Relaxed structures from a DFT study of an adlayer of Cp on N/Ti-terminated TiN(100)

They can include metastable forms and reference structures, such as a clean host or a free molecule. Learned potentials proposed many of the starting structures, and made any amorphous part.

A slab (C25H25N60Ti60), relaxed in rev-vdW-DF2 with the first 60 atoms held:
170
Lattice="12.3329 0 0 -5.8037 10.882 0 0 0 25" pbc="T T F"
N 0.01 0 6
Ti 7.627 0.363 6
N 2.912 0.726 6
Ti 10.529 1.088 6
N 5.814 1.451 6
Ti 1.098 1.814 6
N 8.716 2.176 6
Ti 4 2.539 6
N -0.715 2.902 6
Ti 6.902 3.265 6
N 2.186 3.627 6
Ti 9.804 3.99 6
N 5.088 4.353 6
Ti 0.373 4.715 6
N 7.99 5.078 6
Ti 3.275 5.441 6
N -1.441 5.804 6
Ti 6.177 6.167 6
N 1.461 6.529 6
Ti -3.255 6.892 6
N 4.363 7.255 6
Ti -0.353 7.617 6
N 7.265 7.98 6
Ti 2.549 8.343 6
N -2.166 8.706 6
Ti 5.451 9.068 6
N 0.736 9.431 6
Ti -3.98 9.794 6
N 3.637 10.156 6
Ti -1.078 10.519 6
Ti 0.01 0 8.115
N 7.627 0.363 8.115
Ti 2.912 0.726 8.115
N 10.529 1.088 8.115
Ti 5.814 1.451 8.115
N 1.098 1.814 8.115
Ti 8.716 2.176 8.115
N 4 2.539 8.115
Ti -0.715 2.902 8.115
N 6.902 3.265 8.115
Ti 2.186 3.627 8.115
N 9.804 3.99 8.115
Ti 5.088 4.353 8.115
N 0.373 4.715 8.115
Ti 7.99 5.078 8.115
N 3.275 5.441 8.115
Ti -1.441 5.804 8.115
N 6.177 6.167 8.115
Ti 1.461 6.529 8.115
N -3.255 6.892 8.115
Ti 4.363 7.255 8.115
N -0.353 7.617 8.115
Ti 7.265 7.98 8.115
N 2.549 8.343 8.115
Ti -2.166 8.706 8.115
N 5.451 9.068 8.115
Ti 0.736 9.431 8.115
N -3.98 9.794 8.115
Ti 3.637 10.156 8.115
N -1.078 10.519 8.115
Ti 7.647 0.345 10.238
Ti 10.536 1.087 10.232
Ti 1.084 1.815 10.244
Ti 3.996 2.542 10.236
Ti 6.895 3.275 10.215
Ti 9.807 3.98 10.242
Ti 0.365 4.712 10.231
Ti 3.263 5.443 10.241
Ti 6.178 6.157 10.223
Ti -3.251 6.878 10.247
N 4.365 7.259 10.248
Ti -0.344 7.599 10.242
Ti 2.547 8.349 10.221
Ti 5.438 9.092 10.237
Ti -3.971 9.799 10.191
Ti -1.08 10.51 10.239
N 0.014 0.002 10.258
N 2.913 0.728 10.255
N 5.816 1.447 10.259
N 8.713 2.172 10.258
N -0.717 2.902 10.263
N 2.181 3.626 10.261
N 5.08 4.355 10.254
N 7.987 5.075 10.263
N -1.443 5.795 10.268
N 1.464 6.53 10.258
N 7.264 7.981 10.252
N -2.162 8.695 10.253
N 0.733 9.426 10.259
N 3.642 10.161 10.257
Ti 4.365 7.266 12.242
N -3.956 9.785 12.203
Ti 2.912 0.7 12.322
Ti 5.806 1.47 12.275
Ti 8.706 2.164 12.273
N 6.884 3.257 12.271
Ti 2.179 3.62 12.268
N 9.77 3.974 12.327
Ti 5.074 4.355 12.338
N 0.382 4.719 12.327
Ti 7.943 5.062 12.341
Ti -1.455 5.78 12.304
N 6.174 6.21 12.299
N -0.373 7.606 12.337
Ti 7.286 7.997 12.278
N 2.565 8.352 12.28
Ti -2.176 8.705 12.31
Ti 0.738 9.419 12.283
N -1.053 10.521 12.343
Ti -5.774 10.874 12.293
N 7.617 0.359 12.354
N 10.54 1.085 12.352
N 1.097 1.815 12.365
N 3.983 2.527 12.366
Ti -0.706 2.905 12.433
N 3.277 5.444 12.388
Ti 1.484 6.543 12.412
N -3.263 6.868 12.378
N 5.464 9.065 12.362
Ti 3.67 10.178 12.454
H 0.839 5.918 14.423
H 2.8 9.27 14.452
H 10.744 2.271 14.605
C 1.406 6.841 14.648
C -0.923 3.147 14.677
C 3.516 10.064 14.696
C 2.493 0.106 14.783
H -2.469 4.797 14.829
C 7.195 4.781 14.829
C 5.761 4.913 14.759
H 5.218 5.857 14.773
H -0.331 8.269 14.764
C -4.597 10.373 14.83
H 7.894 0.896 14.895
C -3.01 8.709 14.884
C -4.415 8.975 14.877
C -2.339 9.95 14.858
H 0.249 0.003 14.955
H 2.703 1.163 14.964
C 5.194 3.642 14.97
H 7.877 5.618 15.005
H 7.137 8.23 15.049
H -1.269 10.105 14.974
H 4.13 3.43 15.068
C 7.469 3.422 15.131
C -1.471 4.439 15.073
H -2.547 7.738 15.063
C 0.656 7.996 15.121
C 8.817 0.435 15.22
C 6.253 2.713 15.177
H 8.459 3.017 15.326
H 0.923 2.115 15.44
C 0.306 3.008 15.42
H 5.205 8.793 15.448
H 6.123 1.665 15.452
H 3.224 5.873 15.548
C 4.648 9.724 15.519
C 2.517 6.7 15.555
C -0.605 5.023 15.991
C 0.499 4.145 16.196
C 1.304 8.515 16.237
C 9.642 0.844 16.259
C 4.851 10.735 16.445
H -0.726 5.997 16.464
C 2.453 7.713 16.505
H 9.548 1.758 16.845
H 1.01 9.4 16.8
H 1.345 4.343 16.852
H 5.646 10.777 17.19
H 3.166 7.888 17.308

A slab (C25H25N60Ti60), relaxed in rev-vdW-DF2 with the first 60 atoms held:
170
Lattice="12.3329 0 0 -5.8037 10.882 0 0 0 25" pbc="T T F"
N 0.01 0 6
Ti 7.627 0.363 6
N 2.912 0.726 6
Ti 10.529 1.088 6
N 5.814 1.451 6
Ti 1.098 1.814 6
N 8.716 2.176 6
Ti 4 2.539 6
N -0.715 2.902 6
Ti 6.902 3.265 6
N 2.186 3.627 6
Ti 9.804 3.99 6
N 5.088 4.353 6
Ti 0.373 4.715 6
N 7.99 5.078 6
Ti 3.275 5.441 6
N -1.441 5.804 6
Ti 6.177 6.167 6
N 1.461 6.529 6
Ti -3.255 6.892 6
N 4.363 7.255 6
Ti -0.353 7.617 6
N 7.265 7.98 6
Ti 2.549 8.343 6
N -2.166 8.706 6
Ti 5.451 9.068 6
N 0.736 9.431 6
Ti -3.98 9.794 6
N 3.637 10.156 6
Ti -1.078 10.519 6
Ti 0.01 0 8.115
N 7.627 0.363 8.115
Ti 2.912 0.726 8.115
N 10.529 1.088 8.115
Ti 5.814 1.451 8.115
N 1.098 1.814 8.115
Ti 8.716 2.176 8.115
N 4 2.539 8.115
Ti -0.715 2.902 8.115
N 6.902 3.265 8.115
Ti 2.186 3.627 8.115
N 9.804 3.99 8.115
Ti 5.088 4.353 8.115
N 0.373 4.715 8.115
Ti 7.99 5.078 8.115
N 3.275 5.441 8.115
Ti -1.441 5.804 8.115
N 6.177 6.167 8.115
Ti 1.461 6.529 8.115
N -3.255 6.892 8.115
Ti 4.363 7.255 8.115
N -0.353 7.617 8.115
Ti 7.265 7.98 8.115
N 2.549 8.343 8.115
Ti -2.166 8.706 8.115
N 5.451 9.068 8.115
Ti 0.736 9.431 8.115
N -3.98 9.794 8.115
Ti 3.637 10.156 8.115
N -1.078 10.519 8.115
Ti 1.085 1.824 10.234
Ti 3.989 2.528 10.188
Ti 6.92 3.272 10.232
Ti 9.811 3.982 10.243
N 5.087 4.351 10.247
Ti 0.362 4.695 10.248
Ti 3.269 5.452 10.242
Ti 6.19 6.17 10.236
Ti -0.351 7.627 10.194
Ti 2.551 8.343 10.235
Ti 5.452 9.055 10.215
Ti -1.082 10.513 10.229
N 0.006 0 10.265
Ti 7.627 0.367 10.254
N 2.904 0.72 10.254
Ti 10.534 1.118 10.259
N 5.814 1.451 10.252
N 8.717 2.177 10.274
N -0.713 2.903 10.274
N 2.185 3.631 10.261
N 7.998 5.073 10.264
N -1.442 5.807 10.259
N 1.456 6.527 10.255
Ti -3.272 6.882 10.252
N 4.363 7.251 10.258
N 7.263 7.979 10.264
N -2.174 8.7 10.258
N 0.739 9.436 10.253
Ti -3.982 9.786 10.253
N 3.641 10.165 10.265
N 3.996 2.54 12.193
N -0.354 7.638 12.195
N 5.439 9.06 12.249
Ti 0.006 0.001 12.288
Ti 2.919 0.733 12.315
Ti 5.776 1.451 12.295
N 1.09 1.805 12.319
Ti 8.706 2.182 12.339
N 6.875 3.259 12.288
Ti 2.212 3.624 12.313
N 9.829 4.004 12.317
Ti 5.068 4.329 12.26
Ti -1.431 5.825 12.29
N 6.183 6.126 12.307
Ti 1.442 6.543 12.294
Ti 4.355 7.246 12.331
Ti 7.239 7.987 12.349
N 2.552 8.345 12.332
Ti -2.158 8.694 12.311
Ti 0.73 9.431 12.309
Ti 3.646 10.14 12.286
N -1.082 10.521 12.309
N 7.617 0.364 12.428
N 10.525 1.087 12.382
N 0.384 4.73 12.371
Ti 8.012 5.075 12.405
N 3.272 5.454 12.386
N -3.264 6.886 12.39
N -3.978 9.797 12.411
Ti -0.667 2.92 12.476
H -1.613 3.524 14.444
H 6.963 4.987 14.414
H 7.409 2.336 14.492
C 3.563 1.195 14.71
C 7.925 4.54 14.701
C 4.881 1.749 14.814
H 1.564 2.147 14.791
C 2.638 2.266 14.753
C -0.691 3.039 14.803
C -0.826 6.815 14.817
C 0.567 7.076 14.802
C 5.383 7.205 14.805
C 6.551 8.041 14.791
C -1.509 8.063 14.837
C 0.748 8.493 14.83
H 3.287 0.149 14.862
H 10.912 0.929 14.854
C 8.051 3.099 14.927
C 4.743 3.158 14.923
C 3.363 3.476 14.874
H 5.372 6.121 14.874
H 1.356 6.333 14.949
C -0.528 9.088 14.871
H -1.305 5.844 14.966
H 7.569 7.68 14.956
C 4.257 8.027 14.963
H -2.576 8.2 15.024
H 1.686 9.024 14.979
C 6.109 9.374 15.005
H -0.716 10.144 15.016
H 5.788 1.197 15.074
H 2.929 4.458 15.059
H 3.243 7.668 15.117
C 4.701 9.377 15.08
H 6.762 10.237 15.139
H 5.555 3.83 15.194
C -0.798 1.685 15.31
H 4.064 10.228 15.327
C 0.085 3.754 15.798
H 0.319 4.811 15.793
C 8.661 5.161 15.763
H 8.734 6.232 15.944
C 8.837 2.907 16.062
C -0.087 1.585 16.496
H 9.124 1.949 16.49
C 9.224 4.175 16.57
C 0.441 2.877 16.806
H 0.038 0.686 17.1
H 9.866 4.34 17.432
H 1.051 3.12 17.676

A slab (C30H30N60Ti60), relaxed in rev-vdW-DF2 with the first 60 atoms held:
180
Lattice="12.3329 0 0 -5.8037 10.882 0 0 0 25" pbc="T T F"
N 0.01 0 6
Ti 7.627 0.363 6
N 2.912 0.726 6
Ti 10.529 1.088 6
N 5.814 1.451 6
Ti 1.098 1.814 6
N 8.716 2.176 6
Ti 4 2.539 6
N -0.715 2.902 6
Ti 6.902 3.265 6
N 2.186 3.627 6
Ti 9.804 3.99 6
N 5.088 4.353 6
Ti 0.373 4.715 6
N 7.99 5.078 6
Ti 3.275 5.441 6
N -1.441 5.804 6
Ti 6.177 6.167 6
N 1.461 6.529 6
Ti -3.255 6.892 6
N 4.363 7.255 6
Ti -0.353 7.617 6
N 7.265 7.98 6
Ti 2.549 8.343 6
N -2.166 8.706 6
Ti 5.451 9.068 6
N 0.736 9.431 6
Ti -3.98 9.794 6
N 3.637 10.156 6
Ti -1.078 10.519 6
Ti 0.01 0 8.115
N 7.627 0.363 8.115
Ti 2.912 0.726 8.115
N 10.529 1.088 8.115
Ti 5.814 1.451 8.115
N 1.098 1.814 8.115
Ti 8.716 2.176 8.115
N 4 2.539 8.115
Ti -0.715 2.902 8.115
N 6.902 3.265 8.115
Ti 2.186 3.627 8.115
N 9.804 3.99 8.115
Ti 5.088 4.353 8.115
N 0.373 4.715 8.115
Ti 7.99 5.078 8.115
N 3.275 5.441 8.115
Ti -1.441 5.804 8.115
N 6.177 6.167 8.115
Ti 1.461 6.529 8.115
N -3.255 6.892 8.115
Ti 4.363 7.255 8.115
N -0.353 7.617 8.115
Ti 7.265 7.98 8.115
N 2.549 8.343 8.115
Ti -2.166 8.706 8.115
N 5.451 9.068 8.115
Ti 0.736 9.431 8.115
N -3.98 9.794 8.115
Ti 3.637 10.156 8.115
N -1.078 10.519 8.115
Ti 7.638 0.348 10.23
N 2.908 0.72 10.25
Ti 10.535 1.098 10.231
Ti 1.106 1.818 10.242
Ti 3.996 2.538 10.219
Ti 6.893 3.264 10.237
Ti 9.814 3.975 10.23
N 5.084 4.347 10.25
Ti 0.379 4.726 10.231
Ti 3.283 5.446 10.242
Ti 6.172 6.165 10.219
Ti -3.264 6.892 10.237
Ti -0.342 7.602 10.23
N 7.261 7.974 10.25
Ti 2.555 8.353 10.231
Ti 5.459 9.073 10.242
Ti -3.985 9.792 10.219
Ti -1.087 10.519 10.237
N 0.014 0.006 10.263
N 5.813 1.446 10.253
N 8.713 2.17 10.267
N -0.704 2.912 10.259
N 2.19 3.633 10.263
N 7.989 5.073 10.253
N -1.443 5.797 10.266
N 1.473 6.54 10.259
N 4.367 7.26 10.263
N -2.167 8.701 10.253
N 0.733 9.425 10.267
N 3.649 10.167 10.259
Ti 0.023 0.013 12.282
N 7.597 0.343 12.295
N 10.566 1.125 12.308
Ti 5.801 1.45 12.259
Ti 8.715 2.155 12.337
N 3.994 2.514 12.304
Ti 2.2 3.64 12.282
N 9.774 3.97 12.295
N 0.409 4.752 12.308
Ti 7.978 5.077 12.259
Ti -1.441 5.783 12.337
N 6.17 6.141 12.303
Ti 4.376 7.267 12.282
N -0.383 7.598 12.295
N 2.586 8.379 12.308
Ti -2.179 8.705 12.259
Ti 0.735 9.41 12.337
N -3.986 9.768 12.304
Ti 2.904 0.703 12.409
N 1.102 1.832 12.369
Ti -0.694 2.932 12.38
N 6.911 3.254 12.351
Ti 5.08 4.33 12.409
N 3.278 5.46 12.369
Ti 1.482 6.559 12.38
N -3.245 6.881 12.351
Ti 7.257 7.957 12.409
N 5.454 9.087 12.369
Ti 3.659 10.186 12.38
N -1.069 10.508 12.351
H 3.108 1.61 14.495
H 10.943 2.561 14.482
H 5.286 5.237 14.495
H 0.785 6.19 14.482
H 7.463 8.863 14.495
H 2.962 9.817 14.482
C 2.763 0.57 14.625
H 7.464 1.224 14.611
C -0.868 3.521 14.619
C 4.94 4.196 14.624
H 9.64 4.85 14.612
C 1.307 7.15 14.619
C 7.117 7.823 14.624
H -0.517 8.479 14.611
C 3.484 10.777 14.62
C 8.518 1.112 14.855
C -1.638 4.737 14.856
C 0.537 8.367 14.855
H 0.571 0.917 15.079
H 6.922 3.243 15.065
H 2.749 4.546 15.079
H -3.235 6.868 15.066
H 4.925 8.174 15.077
H -1.058 10.499 15.064
C 5.85 3.252 15.233
C 8.025 6.879 15.234
C -2.13 10.508 15.233
C 1.478 0.34 15.252
C 3.654 3.968 15.252
C 5.83 7.595 15.251
C 0.253 3.583 15.499
C 2.428 7.211 15.5
C 4.605 10.839 15.499
H 1.016 2.817 15.605
H 3.19 6.445 15.607
H 5.368 10.072 15.607
C 9.169 1.839 15.863
C -0.986 5.465 15.863
C 1.189 9.094 15.863
C 10.337 1.135 16.246
C 5.148 2.489 16.157
C 3.793 2.94 16.176
C 0.182 4.761 16.245
C 7.323 6.116 16.158
C 5.968 6.567 16.175
C 2.357 8.39 16.246
C -2.831 9.743 16.156
C -4.186 10.193 16.175
H 8.846 2.793 16.278
H -1.309 6.419 16.278
H 0.866 10.048 16.277
H 5.556 1.689 16.774
H 3.003 2.513 16.792
H 7.73 5.316 16.776
H 5.177 6.141 16.791
H -2.423 8.943 16.773
H -4.977 9.765 16.791
H 11.069 1.476 16.977
H 0.914 5.102 16.976
H 3.088 8.731 16.977

A slab (C30H30N60Ti60), relaxed in rev-vdW-DF2 with the first 60 atoms held:
180
Lattice="12.3329 0 0 -5.8037 10.882 0 0 0 25" pbc="T T F"
N 0.01 0 6
Ti 7.627 0.363 6
N 2.912 0.726 6
Ti 10.529 1.088 6
N 5.814 1.451 6
Ti 1.098 1.814 6
N 8.716 2.176 6
Ti 4 2.539 6
N -0.715 2.902 6
Ti 6.902 3.265 6
N 2.186 3.627 6
Ti 9.804 3.99 6
N 5.088 4.353 6
Ti 0.373 4.715 6
N 7.99 5.078 6
Ti 3.275 5.441 6
N -1.441 5.804 6
Ti 6.177 6.167 6
N 1.461 6.529 6
Ti -3.255 6.892 6
N 4.363 7.255 6
Ti -0.353 7.617 6
N 7.265 7.98 6
Ti 2.549 8.343 6
N -2.166 8.706 6
Ti 5.451 9.068 6
N 0.736 9.431 6
Ti -3.98 9.794 6
N 3.637 10.156 6
Ti -1.078 10.519 6
Ti 0.01 0 8.115
N 7.627 0.363 8.115
Ti 2.912 0.726 8.115
N 10.529 1.088 8.115
Ti 5.814 1.451 8.115
N 1.098 1.814 8.115
Ti 8.716 2.176 8.115
N 4 2.539 8.115
Ti -0.715 2.902 8.115
N 6.902 3.265 8.115
Ti 2.186 3.627 8.115
N 9.804 3.99 8.115
Ti 5.088 4.353 8.115
N 0.373 4.715 8.115
Ti 7.99 5.078 8.115
N 3.275 5.441 8.115
Ti -1.441 5.804 8.115
N 6.177 6.167 8.115
Ti 1.461 6.529 8.115
N -3.255 6.892 8.115
Ti 4.363 7.255 8.115
N -0.353 7.617 8.115
Ti 7.265 7.98 8.115
N 2.549 8.343 8.115
Ti -2.166 8.706 8.115
N 5.451 9.068 8.115
Ti 0.736 9.431 8.115
N -3.98 9.794 8.115
Ti 3.637 10.156 8.115
N -1.078 10.519 8.115
Ti 7.635 0.36 10.182
Ti 10.55 1.106 10.239
N 8.717 2.178 10.249
Ti 4.002 2.541 10.232
Ti 6.885 3.266 10.237
Ti 9.822 3.975 10.225
Ti 0.382 4.719 10.25
Ti 6.164 6.157 10.223
Ti -3.273 6.901 10.234
Ti -0.328 7.605 10.231
N 7.26 7.972 10.248
Ti 2.539 8.327 10.234
Ti 5.472 9.067 10.242
Ti -3.985 9.798 10.221
Ti -1.082 10.529 10.237
N 0.017 0.006 10.263
N 2.91 0.724 10.257
N 5.815 1.45 10.254
Ti 1.101 1.823 10.253
N -0.705 2.912 10.266
N 2.191 3.629 10.271
N 5.08 4.349 10.261
N 7.99 5.075 10.254
Ti 3.265 5.444 10.251
N -1.444 5.805 10.257
N 1.462 6.53 10.266
N 4.362 7.257 10.259
N -2.162 8.704 10.256
N 0.737 9.433 10.256
N 3.65 10.154 10.258
N 7.662 0.368 12.163
Ti 0.031 0.005 12.294
N 10.554 1.098 12.34
Ti 5.835 1.439 12.297
Ti 8.706 2.157 12.297
N 4.012 2.51 12.333
Ti 2.2 3.639 12.306
N 9.778 3.983 12.306
N 0.377 4.731 12.34
Ti 7.98 5.081 12.258
N 3.262 5.464 12.348
Ti -1.454 5.793 12.274
N 6.164 6.139 12.305
Ti 4.371 7.258 12.271
N -0.367 7.631 12.335
N 2.558 8.34 12.332
Ti -2.162 8.706 12.258
Ti 0.753 9.46 12.315
N -3.981 9.763 12.286
Ti 3.634 10.169 12.309
Ti 2.929 0.701 12.41
N 1.098 1.837 12.358
N 6.903 3.268 12.366
Ti 5.096 4.317 12.44
N -3.245 6.886 12.36
Ti 7.257 7.952 12.402
N 5.447 9.082 12.367
N -1.072 10.516 12.357
Ti -0.719 2.935 12.452
Ti 1.448 6.591 12.496
H 7.596 8.793 14.401
H 3.007 1.58 14.51
H 4.964 5.486 14.508
H 0.905 5.628 14.516
C 2.616 0.55 14.616
H 10.908 2.213 14.559
C 7.122 7.815 14.609
C 1.205 10.332 14.646
C 6.839 0.851 14.709
C -1.034 3.229 14.729
C 4.756 4.417 14.671
C 2.606 10.055 14.73
C 9.087 0.4 14.84
H 0.401 1.006 14.802
C 8.126 1.453 14.797
H 9.33 4.375 14.778
H 2.483 4.468 14.778
C 1.138 6.683 14.764
H 0.429 9.574 14.783
H 5.893 1.384 14.858
H 3.02 9.061 14.883
H -1.001 7.42 14.97
C 1.245 0.376 15.077
H 10.149 0.509 15.055
H 8.332 2.492 15.054
C 3.42 4.005 15.086
H -3.355 6.656 15.129
H 5.036 8.55 15.071
C -1.99 4.254 15.154
C 7.923 6.844 15.317
C 5.833 7.837 15.277
C 0.011 7.387 15.373
H -1.316 10.429 15.369
C -2.4 10.503 15.393
C 5.661 3.713 15.542
H 6.74 3.833 15.535
H 0.965 2.739 15.647
C 0.086 3.37 15.64
H 3.231 6.44 15.609
C 2.242 6.875 15.707
C 3.546 3.099 16.131
C -4.568 10.297 16.08
C -1.453 4.947 16.225
C 7.158 6.305 16.341
C 5.866 6.917 16.315
C -3.237 9.819 16.265
C 4.931 2.913 16.409
C -0.162 4.41 16.516
C 0.419 7.965 16.554
H 6.889 9.934 16.616
H 2.737 2.607 16.669
H -1.926 5.769 16.759
C 1.809 7.655 16.756
H 5.047 6.674 16.991
H -2.94 9.043 16.969
H 7.479 5.546 17.052
H 5.338 2.25 17.171
H -0.196 8.573 17.218
H 0.525 4.788 17.271
H 2.416 7.996 17.594

A slab (C30H30N60Ti60), relaxed in rev-vdW-DF2 with the first 60 atoms held:
180
Lattice="12.3329 0 0 -5.8037 10.882 0 0 0 25" pbc="T T F"
N 0.01 0 6
Ti 7.627 0.363 6
N 2.912 0.726 6
Ti 10.529 1.088 6
N 5.814 1.451 6
Ti 1.098 1.814 6
N 8.716 2.176 6
Ti 4 2.539 6
N -0.715 2.902 6
Ti 6.902 3.265 6
N 2.186 3.627 6
Ti 9.804 3.99 6
N 5.088 4.353 6
Ti 0.373 4.715 6
N 7.99 5.078 6
Ti 3.275 5.441 6
N -1.441 5.804 6
Ti 6.177 6.167 6
N 1.461 6.529 6
Ti -3.255 6.892 6
N 4.363 7.255 6
Ti -0.353 7.617 6
N 7.265 7.98 6
Ti 2.549 8.343 6
N -2.166 8.706 6
Ti 5.451 9.068 6
N 0.736 9.431 6
Ti -3.98 9.794 6
N 3.637 10.156 6
Ti -1.078 10.519 6
Ti 0.01 0 8.115
N 7.627 0.363 8.115
Ti 2.912 0.726 8.115
N 10.529 1.088 8.115
Ti 5.814 1.451 8.115
N 1.098 1.814 8.115
Ti 8.716 2.176 8.115
N 4 2.539 8.115
Ti -0.715 2.902 8.115
N 6.902 3.265 8.115
Ti 2.186 3.627 8.115
N 9.804 3.99 8.115
Ti 5.088 4.353 8.115
N 0.373 4.715 8.115
Ti 7.99 5.078 8.115
N 3.275 5.441 8.115
Ti -1.441 5.804 8.115
N 6.177 6.167 8.115
Ti 1.461 6.529 8.115
N -3.255 6.892 8.115
Ti 4.363 7.255 8.115
N -0.353 7.617 8.115
Ti 7.265 7.98 8.115
N 2.549 8.343 8.115
Ti -2.166 8.706 8.115
N 5.451 9.068 8.115
Ti 0.736 9.431 8.115
N -3.98 9.794 8.115
Ti 3.637 10.156 8.115
N -1.078 10.519 8.115
Ti 7.635 0.36 10.182
Ti 10.549 1.106 10.239
N 8.717 2.178 10.25
Ti 4.002 2.54 10.232
Ti 6.886 3.267 10.237
Ti 9.822 3.975 10.226
Ti 0.382 4.718 10.25
Ti 6.164 6.157 10.222
Ti -3.273 6.902 10.235
Ti -0.328 7.606 10.231
N 7.26 7.972 10.248
Ti 2.539 8.327 10.234
Ti 5.471 9.066 10.241
Ti -3.984 9.798 10.221
Ti -1.083 10.528 10.237
N 0.016 0.006 10.262
N 2.909 0.724 10.257
N 5.815 1.45 10.254
Ti 1.101 1.824 10.253
N -0.705 2.912 10.266
N 2.191 3.629 10.272
N 5.079 4.348 10.261
N 7.99 5.075 10.254
Ti 3.265 5.444 10.251
N -1.444 5.805 10.257
N 1.462 6.53 10.266
N 4.362 7.256 10.259
N -2.163 8.704 10.256
N 0.737 9.433 10.255
N 3.65 10.154 10.257
N 7.662 0.368 12.164
Ti 0.03 0.004 12.291
N 10.554 1.098 12.339
Ti 5.834 1.44 12.296
Ti 8.706 2.157 12.296
N 4.011 2.509 12.332
Ti 2.201 3.639 12.308
N 9.778 3.984 12.306
N 0.376 4.731 12.34
Ti 7.979 5.081 12.259
N 3.261 5.464 12.348
Ti -1.454 5.794 12.274
N 6.163 6.138 12.304
Ti 4.37 7.258 12.271
N -0.367 7.632 12.336
N 2.558 8.339 12.331
Ti -2.163 8.707 12.26
Ti 0.753 9.46 12.315
N -3.983 9.763 12.286
Ti 3.635 10.168 12.309
Ti 2.928 0.701 12.409
N 1.097 1.835 12.361
N 6.903 3.267 12.367
Ti 5.095 4.316 12.439
N -3.245 6.886 12.359
Ti 7.256 7.953 12.401
N 5.446 9.082 12.368
N -1.071 10.517 12.355
Ti -0.719 2.934 12.452
Ti 1.447 6.59 12.496
H 7.6 8.782 14.402
H 3.029 1.564 14.516
H 4.963 5.476 14.508
H 0.902 5.625 14.516
C 2.633 0.536 14.616
H 10.914 2.208 14.554
C 7.123 7.805 14.607
C 1.223 10.315 14.644
C 6.844 0.832 14.715
C -1.035 3.226 14.728
C 4.749 4.408 14.668
C 2.626 10.05 14.725
C 9.096 0.401 14.841
H 0.423 1.001 14.836
C 8.126 1.445 14.804
H 9.324 4.361 14.781
H 2.476 4.473 14.779
C 1.133 6.681 14.764
H 0.455 9.548 14.783
H 5.894 1.356 14.863
H 3.047 9.06 14.876
H -1.009 7.41 14.977
C 1.268 0.366 15.095
H 10.157 0.517 15.057
H 8.323 2.485 15.062
C 3.41 4.002 15.083
H -3.357 6.635 15.113
H 5.044 8.547 15.081
C -1.996 4.243 15.159
C 7.922 6.824 15.304
C 5.837 7.828 15.279
H -1.296 10.389 15.325
C 0.005 7.38 15.376
C -2.378 10.47 15.366
C 5.651 3.694 15.534
H 6.73 3.807 15.525
H 0.971 2.747 15.639
C 0.086 3.371 15.637
H 3.23 6.446 15.601
C 2.239 6.876 15.703
C 3.533 3.091 16.125
C -4.537 10.273 16.084
C -1.461 4.937 16.23
C -3.208 9.781 16.241
C 7.157 6.28 16.326
C 5.868 6.899 16.309
C 4.917 2.895 16.399
C -0.166 4.406 16.517
C 0.414 7.958 16.558
H 6.925 9.909 16.628
H 2.722 2.603 16.663
H -1.938 5.755 16.766
C 1.806 7.654 16.754
H -2.906 8.992 16.929
H 7.477 5.514 17.03
H 5.05 6.655 16.986
H 5.321 2.226 17.158
H -0.201 8.563 17.224
H 0.52 4.787 17.272
H 2.415 7.997 17.59
